Crystal record: RbCuVN2 (P-4m2)

The formula and the starting structure were drawn at random, so another structure may well be more stable.

Method
We optimised the atoms and lattice with plane-wave PBE in VASP, keeping the symmetry. We then ran r2SCAN+rVV10 (VASP) on the result. For comparison we relaxed it with the machine-learned potential MACE-MPA-0.

Computing times, on virtual CPUs of a shared server
Method | k-points | One run
PBE (VASP) | 11×11×6 | 4.4 min on 2 CPUs
r2SCAN+rVV10 (VASP) | 11×11×6 | 21 min on 4 CPUs
MACE-MPA-0 | n/a | under 1 s on 1 CPU
One run is the wall time to compute the 5-atom cell from scratch, at fixed geometry with those k-points, plus any analysis of its bands, orbitals and charges, which differs between methods.

A machine-learned potential finds that this structure, once disturbed, distorts and gains at least 26 meV per atom. The density of states is a broadened average over interpolated bands, and can be 20% or more from the value at the Fermi level itself. Bulk RbCuVN2 was computed with parallel spins. At its relaxed geometry under PBE, the lower of two antiparallel starts ends within 15 meV per magnetic atom, so the true order is left open.

Structure
The crystal is tetragonal (P-4m2). Its primitive cell in extended XYZ format, in Å:
5
Lattice="3.5596 0 0 0 3.5596 0 0 0 6.5167" pbc="T T T"
N 0 1.78 4.175
N 1.78 0 2.342
V 1.78 1.78 3.258
Cu 0 0 3.258
Rb 0 0 0

Stability
At 0 K, MACE-MPA-0 finds it unstable against strain.

Properties
Formation energy (eV/atom): PBE gives −0.235, MACE-MPA-0 gives −0.264
Spin moment per atom (μB): PBE gives 0.19, r2SCAN+rVV10 gives 0.20
Volume per atom (Å³): PBE gives 16.51, MACE-MPA-0 gives 16.80
Density of states at E_F (states/eV per atom): PBE gives 0.36, r2SCAN+rVV10 gives 0.26

It has no band gap in PBE, and the states at the Fermi level are mainly V d. Local-orbital vdW-DF-cx in the program SIESTA disagrees on the formation energy, giving −0.529 eV/atom.